Relaxed structures from a DFT study of SiH2Cl2 adsorbed on bare Pt(111)

They can include metastable forms and reference structures, such as a clean host or a free molecule. Learned potentials proposed many of the starting structures, and made any amorphous part.

A slab (Cl2H2Pt64Si), relaxed in r2SCAN+rVV10 with the first 32 atoms held:
69
Lattice="11.1024 0 0 -5.5512 9.615 0 0 0 28" pbc="T T F"
Pt 0 1.603 5
Pt 2.776 1.603 5
Pt 5.551 1.603 5
Pt 8.327 1.603 5
Pt -1.388 4.006 5
Pt 1.388 4.006 5
Pt 4.163 4.006 5
Pt 6.939 4.006 5
Pt -2.776 6.41 5
Pt 0 6.41 5
Pt 2.776 6.41 5
Pt 5.551 6.41 5
Pt -4.163 8.814 5
Pt -1.388 8.814 5
Pt 1.388 8.814 5
Pt 4.163 8.814 5
Pt 1.388 0.801 7.266
Pt 4.163 0.801 7.266
Pt 6.939 0.801 7.266
Pt 9.715 0.801 7.266
Pt 0 3.205 7.266
Pt 2.776 3.205 7.266
Pt 5.551 3.205 7.266
Pt 8.327 3.205 7.266
Pt -1.388 5.609 7.266
Pt 1.388 5.609 7.266
Pt 4.163 5.609 7.266
Pt 6.939 5.609 7.266
Pt -2.776 8.012 7.266
Pt 0 8.012 7.266
Pt 2.776 8.012 7.266
Pt 5.551 8.012 7.266
Pt 5.54 0.007 9.547
Pt 1.39 2.396 9.496
Pt 9.703 2.398 9.5
Pt -0.007 4.797 9.498
Pt 2.782 4.789 9.509
Pt 5.547 4.792 9.525
Pt 8.309 4.788 9.507
Pt -1.39 7.214 9.512
Pt 1.383 7.207 9.501
Pt 4.157 7.203 9.502
Pt 6.935 7.202 9.504
Pt -2.772 9.605 9.521
Pt 2.769 9.611 9.501
Pt 5.547 9.613 9.501
Pt 4.179 2.388 9.562
Pt 6.913 2.385 9.557
Pt -0.011 1.591 11.789
Pt 2.722 1.598 11.787
Pt 8.354 1.584 11.785
Pt -1.392 3.993 11.791
Pt 1.372 3.993 11.789
Pt 4.108 4.027 11.836
Pt 6.976 4.023 11.838
Pt -2.787 6.389 11.781
Pt 0.002 6.371 11.783
Pt 2.763 6.401 11.787
Pt 5.538 6.42 11.784
Pt -4.195 8.799 11.785
Pt -1.418 8.762 11.835
Pt 1.403 8.771 11.788
Pt 4.157 8.798 11.787
Pt 5.547 1.529 12.001
H 5.544 3.352 12.693
Si 5.485 0.944 14.182
Cl -1.315 8.872 14.472
Cl 7.292 0.428 15.021
H 4.89 1.956 15.08

A slab (Cl2H2Pt64Si), relaxed in r2SCAN+rVV10 with the first 32 atoms held:
69
Lattice="11.1024 0 0 -5.5512 9.615 0 0 0 28" pbc="T T F"
Pt 0 1.603 5
Pt 2.776 1.603 5
Pt 5.551 1.603 5
Pt 8.327 1.603 5
Pt -1.388 4.006 5
Pt 1.388 4.006 5
Pt 4.163 4.006 5
Pt 6.939 4.006 5
Pt -2.776 6.41 5
Pt 0 6.41 5
Pt 2.776 6.41 5
Pt 5.551 6.41 5
Pt -4.163 8.814 5
Pt -1.388 8.814 5
Pt 1.388 8.814 5
Pt 4.163 8.814 5
Pt 1.388 0.801 7.266
Pt 4.163 0.801 7.266
Pt 6.939 0.801 7.266
Pt 9.715 0.801 7.266
Pt 0 3.205 7.266
Pt 2.776 3.205 7.266
Pt 5.551 3.205 7.266
Pt 8.327 3.205 7.266
Pt -1.388 5.609 7.266
Pt 1.388 5.609 7.266
Pt 4.163 5.609 7.266
Pt 6.939 5.609 7.266
Pt -2.776 8.012 7.266
Pt 0 8.012 7.266
Pt 2.776 8.012 7.266
Pt 5.551 8.012 7.266
Pt 0.006 0.012 9.521
Pt 2.767 0.012 9.519
Pt 5.547 0.006 9.504
Pt 8.329 0.003 9.499
Pt -1.377 2.4 9.511
Pt 4.149 2.401 9.517
Pt 6.937 2.408 9.503
Pt -2.775 4.81 9.501
Pt 0.007 4.809 9.538
Pt 2.762 4.8 9.531
Pt 5.546 4.812 9.501
Pt -4.163 7.232 9.507
Pt -1.38 7.205 9.519
Pt 1.379 7.21 9.521
Pt 4.161 7.212 9.495
Pt 1.384 2.424 9.553
Pt -0.047 1.619 11.836
Pt 2.811 1.624 11.844
Pt 5.553 1.615 11.793
Pt 8.315 1.611 11.789
Pt -1.425 4.004 11.785
Pt 4.183 4.017 11.792
Pt 6.932 4.01 11.791
Pt -2.802 6.41 11.786
Pt -0.024 6.436 11.841
Pt 2.805 6.431 11.78
Pt 5.55 6.415 11.789
Pt -4.168 8.777 11.837
Pt -1.377 8.826 11.782
Pt 1.39 8.842 11.783
Pt 4.139 8.812 11.784
Pt 1.389 4.032 11.921
H 1.381 0.788 12.687
Si 1.267 4.391 14.136
Cl 0.159 6.186 14.451
H 0.549 3.407 14.969
Cl 3.08 4.712 15.055

A slab (Cl2H2Pt64Si), relaxed in r2SCAN+rVV10 with the first 32 atoms held:
69
Lattice="11.1024 0 0 -5.5512 9.615 0 0 0 28" pbc="T T F"
Pt 0 1.603 5
Pt 2.776 1.603 5
Pt 5.551 1.603 5
Pt 8.327 1.603 5
Pt -1.388 4.006 5
Pt 1.388 4.006 5
Pt 4.163 4.006 5
Pt 6.939 4.006 5
Pt -2.776 6.41 5
Pt 0 6.41 5
Pt 2.776 6.41 5
Pt 5.551 6.41 5
Pt -4.163 8.814 5
Pt -1.388 8.814 5
Pt 1.388 8.814 5
Pt 4.163 8.814 5
Pt 1.388 0.801 7.266
Pt 4.163 0.801 7.266
Pt 6.939 0.801 7.266
Pt 9.715 0.801 7.266
Pt 0 3.205 7.266
Pt 2.776 3.205 7.266
Pt 5.551 3.205 7.266
Pt 8.327 3.205 7.266
Pt -1.388 5.609 7.266
Pt 1.388 5.609 7.266
Pt 4.163 5.609 7.266
Pt 6.939 5.609 7.266
Pt -2.776 8.012 7.266
Pt 0 8.012 7.266
Pt 2.776 8.012 7.266
Pt 5.551 8.012 7.266
Pt 2.773 -0.001 9.499
Pt 8.308 0.01 9.535
Pt 11.09 0.007 9.494
Pt -1.395 2.429 9.547
Pt 1.378 2.414 9.501
Pt 4.161 2.405 9.502
Pt 6.944 2.403 9.515
Pt -2.765 4.802 9.541
Pt 2.762 4.811 9.501
Pt 5.55 4.81 9.499
Pt -4.161 7.209 9.495
Pt -1.378 7.204 9.541
Pt 1.362 7.204 9.548
Pt 4.151 7.218 9.494
Pt 0.003 9.61 9.515
Pt -0.023 4.821 9.579
Pt 0.022 1.567 11.78
Pt 2.766 1.61 11.791
Pt 5.527 1.616 11.786
Pt 1.425 3.984 11.797
Pt 4.151 4.009 11.791
Pt 6.872 4.025 11.781
Pt -2.836 6.444 11.786
Pt 2.817 6.407 11.78
Pt 5.54 6.419 11.791
Pt -4.177 8.818 11.791
Pt 4.168 8.81 11.786
Pt -1.438 8.862 11.781
Pt 8.311 1.573 11.858
Pt 1.405 8.841 11.858
Pt -1.396 3.976 11.98
Pt 0.021 6.431 11.981
H 8.791 2.83 12.953
H 0.555 7.798 12.953
Si -0.705 5.212 13.768
Cl 0.678 4.41 15.05
Cl -2.13 6.034 14.996

A slab (Cl2H2Pt64Si), relaxed in r2SCAN+rVV10 with the first 32 atoms held:
69
Lattice="11.1024 0 0 -5.5512 9.615 0 0 0 28" pbc="T T F"
Pt 0 1.603 5
Pt 2.776 1.603 5
Pt 5.551 1.603 5
Pt 8.327 1.603 5
Pt -1.388 4.006 5
Pt 1.388 4.006 5
Pt 4.163 4.006 5
Pt 6.939 4.006 5
Pt -2.776 6.41 5
Pt 0 6.41 5
Pt 2.776 6.41 5
Pt 5.551 6.41 5
Pt -4.163 8.814 5
Pt -1.388 8.814 5
Pt 1.388 8.814 5
Pt 4.163 8.814 5
Pt 1.388 0.801 7.266
Pt 4.163 0.801 7.266
Pt 6.939 0.801 7.266
Pt 9.715 0.801 7.266
Pt 0 3.205 7.266
Pt 2.776 3.205 7.266
Pt 5.551 3.205 7.266
Pt 8.327 3.205 7.266
Pt -1.388 5.609 7.266
Pt 1.388 5.609 7.266
Pt 4.163 5.609 7.266
Pt 6.939 5.609 7.266
Pt -2.776 8.012 7.266
Pt 0 8.012 7.266
Pt 2.776 8.012 7.266
Pt 5.551 8.012 7.266
Pt 0.003 0.006 9.497
Pt 5.559 -0.001 9.502
Pt 8.337 0.015 9.509
Pt 1.392 2.412 9.521
Pt 4.171 2.405 9.504
Pt 6.952 2.408 9.525
Pt -0.003 4.795 9.547
Pt 2.772 4.805 9.511
Pt 5.575 4.803 9.507
Pt -4.155 7.204 9.501
Pt -1.383 7.207 9.501
Pt 1.392 7.21 9.501
Pt 4.174 7.211 9.498
Pt -2.774 9.612 9.501
Pt -1.385 2.425 9.561
Pt -2.749 4.794 9.557
Pt 8.332 1.545 11.836
Pt 0.026 1.559 11.787
Pt 2.8 1.583 11.784
Pt 5.544 1.587 11.784
Pt 1.443 4.007 11.835
Pt 4.183 4.007 11.78
Pt 6.902 4.031 11.839
Pt -2.777 6.443 11.785
Pt 0.025 6.445 11.788
Pt 2.804 6.432 11.783
Pt 5.561 6.414 11.791
Pt -4.153 8.811 11.789
Pt -1.376 8.817 11.787
Pt 1.397 8.808 11.787
Pt 4.178 8.808 11.789
Pt -1.327 4.039 12.001
H 8.195 3.124 12.695
Si -0.788 4.268 14.182
Cl 1.3 4.044 14.47
Cl -1.253 6.086 15.027
H -1.358 3.241 15.077

A slab (Cl2H2Pt64Si), relaxed in r2SCAN+rVV10 with the first 32 atoms held:
69
Lattice="11.1024 0 0 -5.5512 9.615 0 0 0 28" pbc="T T F"
Pt 0 1.603 5
Pt 2.776 1.603 5
Pt 5.551 1.603 5
Pt 8.327 1.603 5
Pt -1.388 4.006 5
Pt 1.388 4.006 5
Pt 4.163 4.006 5
Pt 6.939 4.006 5
Pt -2.776 6.41 5
Pt 0 6.41 5
Pt 2.776 6.41 5
Pt 5.551 6.41 5
Pt -4.163 8.814 5
Pt -1.388 8.814 5
Pt 1.388 8.814 5
Pt 4.163 8.814 5
Pt 1.388 0.801 7.266
Pt 4.163 0.801 7.266
Pt 6.939 0.801 7.266
Pt 9.715 0.801 7.266
Pt 0 3.205 7.266
Pt 2.776 3.205 7.266
Pt 5.551 3.205 7.266
Pt 8.327 3.205 7.266
Pt -1.388 5.609 7.266
Pt 1.388 5.609 7.266
Pt 4.163 5.609 7.266
Pt 6.939 5.609 7.266
Pt -2.776 8.012 7.266
Pt 0 8.012 7.266
Pt 2.776 8.012 7.266
Pt 5.551 8.012 7.266
Pt 11.087 0 9.5
Pt 1.38 2.397 9.496
Pt 4.169 2.397 9.509
Pt 6.935 2.397 9.52
Pt 9.696 2.39 9.508
Pt -0.004 4.81 9.493
Pt 2.768 4.81 9.5
Pt 5.545 4.809 9.503
Pt 8.326 4.805 9.498
Pt -1.391 7.219 9.518
Pt 1.384 7.229 9.535
Pt 4.156 7.216 9.508
Pt 6.932 7.215 9.507
Pt -2.766 9.61 9.519
Pt 0.004 9.606 9.563
Pt 2.741 9.603 9.566
Pt -0.006 1.605 11.79
Pt 2.753 1.626 11.788
Pt 8.366 1.639 11.833
Pt 5.501 1.659 11.825
Pt -1.391 4.014 11.782
Pt 1.378 3.997 11.783
Pt 4.147 4.021 11.788
Pt 6.928 4.04 11.782
Pt -2.802 6.398 11.782
Pt -0.011 6.369 11.784
Pt 2.784 6.387 11.791
Pt 5.539 6.413 11.796
Pt -4.191 8.818 11.789
Pt -1.449 8.818 11.838
Pt 4.184 8.81 11.798
Pt 1.384 8.744 11.998
H 6.941 0.98 12.677
Si 0.907 8.326 14.168
Cl -1.168 8.675 14.467
Cl 1.263 6.451 14.938
H 1.539 9.265 15.118

A slab (Cl2H2Pt64Si), relaxed in r2SCAN+rVV10 with the first 32 atoms held:
69
Lattice="11.1024 0 0 -5.5512 9.615 0 0 0 28" pbc="T T F"
Pt 0 1.603 5
Pt 2.776 1.603 5
Pt 5.551 1.603 5
Pt 8.327 1.603 5
Pt -1.388 4.006 5
Pt 1.388 4.006 5
Pt 4.163 4.006 5
Pt 6.939 4.006 5
Pt -2.776 6.41 5
Pt 0 6.41 5
Pt 2.776 6.41 5
Pt 5.551 6.41 5
Pt -4.163 8.814 5
Pt -1.388 8.814 5
Pt 1.388 8.814 5
Pt 4.163 8.814 5
Pt 1.388 0.801 7.266
Pt 4.163 0.801 7.266
Pt 6.939 0.801 7.266
Pt 9.715 0.801 7.266
Pt 0 3.205 7.266
Pt 2.776 3.205 7.266
Pt 5.551 3.205 7.266
Pt 8.327 3.205 7.266
Pt -1.388 5.609 7.266
Pt 1.388 5.609 7.266
Pt 4.163 5.609 7.266
Pt 6.939 5.609 7.266
Pt -2.776 8.012 7.266
Pt 0 8.012 7.266
Pt 2.776 8.012 7.266
Pt 5.551 8.012 7.266
Pt 1.396 2.387 9.509
Pt 4.161 2.39 9.525
Pt 6.923 2.386 9.507
Pt 9.709 2.395 9.498
Pt -2.776 4.812 9.511
Pt -0.004 4.804 9.501
Pt 2.771 4.801 9.502
Pt 5.549 4.8 9.504
Pt -4.158 7.204 9.521
Pt -1.397 7.22 9.547
Pt 1.382 7.209 9.501
Pt 4.16 7.212 9.501
Pt -5.547 9.609 9.497
Pt 2.766 9.611 9.5
Pt -2.758 9.601 9.561
Pt -0.025 9.598 9.557
Pt -0.013 1.593 11.789
Pt 2.723 1.628 11.836
Pt 5.591 1.623 11.838
Pt 8.326 1.593 11.791
Pt -1.383 3.971 11.783
Pt 1.378 4.001 11.787
Pt 4.153 4.02 11.784
Pt 6.93 3.989 11.78
Pt -2.803 6.362 11.836
Pt 0.018 6.371 11.788
Pt 2.773 6.399 11.787
Pt 5.522 6.399 11.784
Pt -4.214 8.813 11.787
Pt 1.418 8.799 11.784
Pt 4.156 8.806 11.789
Pt -1.389 8.744 12.001
H 4.159 0.953 12.693
Si -1.454 8.155 14.181
Cl -2.707 6.472 14.47
Cl 0.353 7.629 15.016
H -2.042 9.167 15.082

A slab (Cl2H2Pt64Si), relaxed in r2SCAN+rVV10 with the first 32 atoms held:
69
Lattice="11.1024 0 0 -5.5512 9.615 0 0 0 28" pbc="T T F"
Pt 0 1.603 5
Pt 2.776 1.603 5
Pt 5.551 1.603 5
Pt 8.327 1.603 5
Pt -1.388 4.006 5
Pt 1.388 4.006 5
Pt 4.163 4.006 5
Pt 6.939 4.006 5
Pt -2.776 6.41 5
Pt 0 6.41 5
Pt 2.776 6.41 5
Pt 5.551 6.41 5
Pt -4.163 8.814 5
Pt -1.388 8.814 5
Pt 1.388 8.814 5
Pt 4.163 8.814 5
Pt 1.388 0.801 7.266
Pt 4.163 0.801 7.266
Pt 6.939 0.801 7.266
Pt 9.715 0.801 7.266
Pt 0 3.205 7.266
Pt 2.776 3.205 7.266
Pt 5.551 3.205 7.266
Pt 8.327 3.205 7.266
Pt -1.388 5.609 7.266
Pt 1.388 5.609 7.266
Pt 4.163 5.609 7.266
Pt 6.939 5.609 7.266
Pt -2.776 8.012 7.266
Pt 0 8.012 7.266
Pt 2.776 8.012 7.266
Pt 5.551 8.012 7.266
Pt 8.326 0.009 9.519
Pt 1.392 2.403 9.499
Pt 4.166 2.414 9.512
Pt 6.945 2.409 9.538
Pt 9.71 2.395 9.521
Pt 0 4.804 9.495
Pt 2.79 4.806 9.521
Pt 8.314 4.799 9.531
Pt -1.386 7.204 9.501
Pt 1.407 7.2 9.507
Pt 4.17 7.197 9.519
Pt 6.93 7.199 9.518
Pt -5.547 9.607 9.504
Pt -2.773 9.611 9.503
Pt 0.003 9.613 9.501
Pt 5.567 4.794 9.553
Pt 0.026 1.589 11.783
Pt 2.777 1.587 11.79
Pt 5.532 1.57 11.785
Pt 8.338 1.567 11.842
Pt -1.354 4.02 11.78
Pt 1.376 3.985 11.783
Pt 4.155 3.956 11.836
Pt -2.755 6.42 11.792
Pt 0.005 6.405 11.789
Pt 2.742 6.423 11.837
Pt 5.589 6.428 11.844
Pt -4.151 8.807 11.793
Pt -1.387 8.805 11.791
Pt 1.375 8.79 11.786
Pt 4.18 8.816 11.782
Pt 6.963 3.993 11.92
H 4.151 5.609 12.687
Si 7.207 3.705 14.135
Cl 8.211 1.85 14.452
H 5.993 3.572 14.965
Cl -2.716 5.117 15.059

A slab (Cl2H2Pt64Si), relaxed in r2SCAN+rVV10 with the first 32 atoms held:
69
Lattice="11.1024 0 0 -5.5512 9.615 0 0 0 28" pbc="T T F"
Pt 0 1.603 5
Pt 2.776 1.603 5
Pt 5.551 1.603 5
Pt 8.327 1.603 5
Pt -1.388 4.006 5
Pt 1.388 4.006 5
Pt 4.163 4.006 5
Pt 6.939 4.006 5
Pt -2.776 6.41 5
Pt 0 6.41 5
Pt 2.776 6.41 5
Pt 5.551 6.41 5
Pt -4.163 8.814 5
Pt -1.388 8.814 5
Pt 1.388 8.814 5
Pt 4.163 8.814 5
Pt 1.388 0.801 7.266
Pt 4.163 0.801 7.266
Pt 6.939 0.801 7.266
Pt 9.715 0.801 7.266
Pt 0 3.205 7.266
Pt 2.776 3.205 7.266
Pt 5.551 3.205 7.266
Pt 8.327 3.205 7.266
Pt -1.388 5.609 7.266
Pt 1.388 5.609 7.266
Pt 4.163 5.609 7.266
Pt 6.939 5.609 7.266
Pt -2.776 8.012 7.266
Pt 0 8.012 7.266
Pt 2.776 8.012 7.266
Pt 5.551 8.012 7.266
Pt 0.015 0.001 9.519
Pt -1.369 2.392 9.508
Pt 1.395 2.391 9.52
Pt 4.155 2.395 9.511
Pt 6.942 2.401 9.501
Pt -2.769 4.809 9.501
Pt 0.002 4.808 9.495
Pt 2.777 4.804 9.499
Pt 5.556 4.807 9.503
Pt -4.158 7.224 9.518
Pt -1.387 7.225 9.531
Pt 1.392 7.219 9.522
Pt 4.171 7.211 9.504
Pt -0.002 9.607 9.538
Pt 2.767 9.61 9.519
Pt -2.756 9.607 9.553
Pt -0.029 1.623 11.838
Pt 2.814 1.634 11.836
Pt 5.569 1.633 11.785
Pt 8.34 1.623 11.786
Pt -1.382 4.003 11.789
Pt 1.399 4.026 11.783
Pt 4.177 4.011 11.789
Pt 6.946 4.008 11.791
Pt -2.775 6.386 11.792
Pt 0.003 6.372 11.78
Pt 2.799 6.393 11.784
Pt 5.562 6.401 11.793
Pt -4.162 8.771 11.844
Pt 1.422 8.819 11.842
Pt 4.169 8.797 11.783
Pt -1.366 8.798 11.921
H 1.38 0.811 12.687
Si -0.998 8.735 14.137
Cl 1.111 8.791 14.455
H 4.062 0.242 14.962
Cl -1.633 7.012 15.068

A slab (Cl2H2Pt64Si), relaxed in r2SCAN+rVV10 with the first 32 atoms held:
69
Lattice="11.1024 0 0 -5.5512 9.615 0 0 0 28" pbc="T T F"
Pt 0 1.603 5
Pt 2.776 1.603 5
Pt 5.551 1.603 5
Pt 8.327 1.603 5
Pt -1.388 4.006 5
Pt 1.388 4.006 5
Pt 4.163 4.006 5
Pt 6.939 4.006 5
Pt -2.776 6.41 5
Pt 0 6.41 5
Pt 2.776 6.41 5
Pt 5.551 6.41 5
Pt -4.163 8.814 5
Pt -1.388 8.814 5
Pt 1.388 8.814 5
Pt 4.163 8.814 5
Pt 1.388 0.801 7.266
Pt 4.163 0.801 7.266
Pt 6.939 0.801 7.266
Pt 9.715 0.801 7.266
Pt 0 3.205 7.266
Pt 2.776 3.205 7.266
Pt 5.551 3.205 7.266
Pt 8.327 3.205 7.266
Pt -1.388 5.609 7.266
Pt 1.388 5.609 7.266
Pt 4.163 5.609 7.266
Pt 6.939 5.609 7.266
Pt -2.776 8.012 7.266
Pt 0 8.012 7.266
Pt 2.776 8.012 7.266
Pt 5.551 8.012 7.266
Pt 11.087 0.001 9.519
Pt 1.369 2.392 9.507
Pt 4.16 2.401 9.501
Pt 6.947 2.396 9.511
Pt 9.707 2.392 9.521
Pt -0.002 4.809 9.495
Pt 2.768 4.809 9.501
Pt 5.546 4.807 9.503
Pt 8.324 4.804 9.499
Pt -1.392 7.219 9.522
Pt 1.387 7.226 9.531
Pt 4.158 7.225 9.518
Pt 6.931 7.211 9.504
Pt -2.767 9.61 9.519
Pt 0.001 9.607 9.538
Pt 2.756 9.608 9.553
Pt 0.028 1.624 11.837
Pt 2.762 1.624 11.786
Pt 5.533 1.635 11.785
Pt 8.288 1.634 11.836
Pt -1.4 4.026 11.783
Pt 1.382 4.004 11.788
Pt 4.156 4.009 11.791
Pt 6.925 4.012 11.789
Pt -2.8 6.393 11.783
Pt -0.004 6.373 11.78
Pt 2.775 6.387 11.792
Pt 5.54 6.401 11.793
Pt -4.17 8.797 11.782
Pt -1.423 8.82 11.842
Pt 4.161 8.771 11.844
Pt 1.364 8.799 11.92
H 9.722 0.812 12.687
Si 0.994 8.736 14.135
Cl -1.115 8.788 14.452
H 7.032 0.244 14.961
Cl 1.634 7.014 15.063

A slab (Cl2H2Pt64Si), relaxed in rev-vdW-DF2 with the first 32 atoms held:
69
Lattice="11.1835 0 0 -5.5917 9.6852 0 0 0 28.2044" pbc="T T F"
Pt 0 1.615 5.037
Pt 2.796 1.615 5.037
Pt 5.591 1.615 5.037
Pt 8.388 1.615 5.037
Pt -1.398 4.035 5.037
Pt 1.398 4.035 5.037
Pt 4.193 4.035 5.037
Pt 6.99 4.035 5.037
Pt -2.796 6.457 5.037
Pt 0 6.457 5.037
Pt 2.796 6.457 5.037
Pt 5.592 6.457 5.037
Pt -4.193 8.878 5.037
Pt -1.398 8.878 5.037
Pt 1.398 8.878 5.037
Pt 4.193 8.878 5.037
Pt 1.398 0.807 7.319
Pt 4.193 0.807 7.319
Pt 6.99 0.807 7.319
Pt 9.786 0.807 7.319
Pt 0 3.228 7.319
Pt 2.796 3.228 7.319
Pt 5.592 3.228 7.319
Pt 8.388 3.228 7.319
Pt -1.398 5.65 7.319
Pt 1.398 5.65 7.319
Pt 4.193 5.65 7.319
Pt 6.99 5.65 7.319
Pt -2.796 8.07 7.319
Pt 0 8.07 7.319
Pt 2.796 8.07 7.319
Pt 5.592 8.07 7.319
Pt 1.399 2.416 9.565
Pt 4.196 2.415 9.571
Pt 6.989 2.415 9.571
Pt 9.786 2.416 9.565
Pt 0 4.848 9.564
Pt 5.593 4.842 9.57
Pt -2.793 4.854 9.579
Pt 2.794 4.854 9.579
Pt -4.188 7.27 9.59
Pt -1.398 7.277 9.611
Pt 1.399 7.277 9.611
Pt 4.189 7.27 9.59
Pt -2.778 9.673 9.613
Pt 0.001 9.668 9.62
Pt 2.779 9.673 9.614
Pt 5.592 9.673 9.586
Pt 0.001 1.624 11.875
Pt 2.777 1.652 11.868
Pt 5.593 1.654 11.877
Pt 8.408 1.652 11.868
Pt -1.395 4.029 11.875
Pt 1.397 4.029 11.875
Pt 4.196 4.029 11.872
Pt 6.989 4.029 11.872
Pt -2.809 6.4 11.916
Pt 0.001 6.396 11.863
Pt 2.811 6.4 11.916
Pt 5.593 6.431 11.865
Pt -4.232 8.903 11.921
Pt 4.233 8.902 11.921
Pt -1.416 8.91 12.037
Pt 1.417 8.91 12.038
H -2.867 8.035 12.829
H 2.87 8.037 12.829
Si 0.001 8.962 13.851
Cl 5.591 0.907 15.119
Cl 0 7.328 15.118

A slab (Cl2H2Pt64Si), relaxed in vdW-DF2 with the first 32 atoms held:
69
Lattice="11.6431 0 0 -5.8215 10.0832 0 0 0 29.3636" pbc="T T F"
Pt 0 1.681 5.243
Pt 2.911 1.681 5.243
Pt 5.821 1.681 5.243
Pt 8.732 1.681 5.243
Pt -1.456 4.201 5.243
Pt 1.456 4.201 5.243
Pt 4.366 4.201 5.243
Pt 7.277 4.201 5.243
Pt -2.911 6.722 5.243
Pt 0 6.722 5.243
Pt 2.911 6.722 5.243
Pt 5.821 6.722 5.243
Pt -4.366 9.243 5.243
Pt -1.456 9.243 5.243
Pt 1.456 9.243 5.243
Pt 4.366 9.243 5.243
Pt 1.456 0.84 7.62
Pt 4.366 0.84 7.62
Pt 7.277 0.84 7.62
Pt 10.188 0.84 7.62
Pt 0 3.361 7.62
Pt 2.911 3.361 7.62
Pt 5.821 3.361 7.62
Pt 8.732 3.361 7.62
Pt -1.456 5.882 7.62
Pt 1.456 5.882 7.62
Pt 4.366 5.882 7.62
Pt 7.277 5.882 7.62
Pt -2.911 8.402 7.62
Pt 0 8.402 7.62
Pt 2.911 8.402 7.62
Pt 5.821 8.402 7.62
Pt 0 5.042 9.941
Pt 1.457 2.501 9.954
Pt 4.363 2.512 9.953
Pt 7.28 2.512 9.953
Pt 10.187 2.501 9.954
Pt 5.822 5.044 9.955
Pt -2.904 5.06 9.968
Pt 2.905 5.06 9.968
Pt -4.356 7.575 9.986
Pt -1.454 7.585 10.016
Pt 1.455 7.587 10.016
Pt 4.356 7.575 9.986
Pt -2.874 10.061 10.033
Pt 0.001 10.055 10.024
Pt 2.875 10.061 10.034
Pt 5.822 10.06 9.985
Pt 5.822 1.741 12.336
Pt 0.001 6.623 12.324
Pt 5.822 6.689 12.349
Pt 0.001 1.683 12.376
Pt 2.888 1.729 12.369
Pt 8.757 1.729 12.369
Pt -1.45 4.184 12.367
Pt 1.453 4.184 12.367
Pt 4.367 4.195 12.361
Pt 7.278 4.195 12.361
Pt -2.922 6.644 12.42
Pt 2.924 6.644 12.42
Pt -4.409 9.28 12.438
Pt 4.41 9.279 12.438
Pt -1.452 9.302 12.644
Pt 1.453 9.302 12.645
H -3.002 8.359 13.25
H 3.004 8.361 13.25
Si 0.001 9.295 14.48
Cl 0 7.624 15.738
Cl 5.821 0.842 15.788
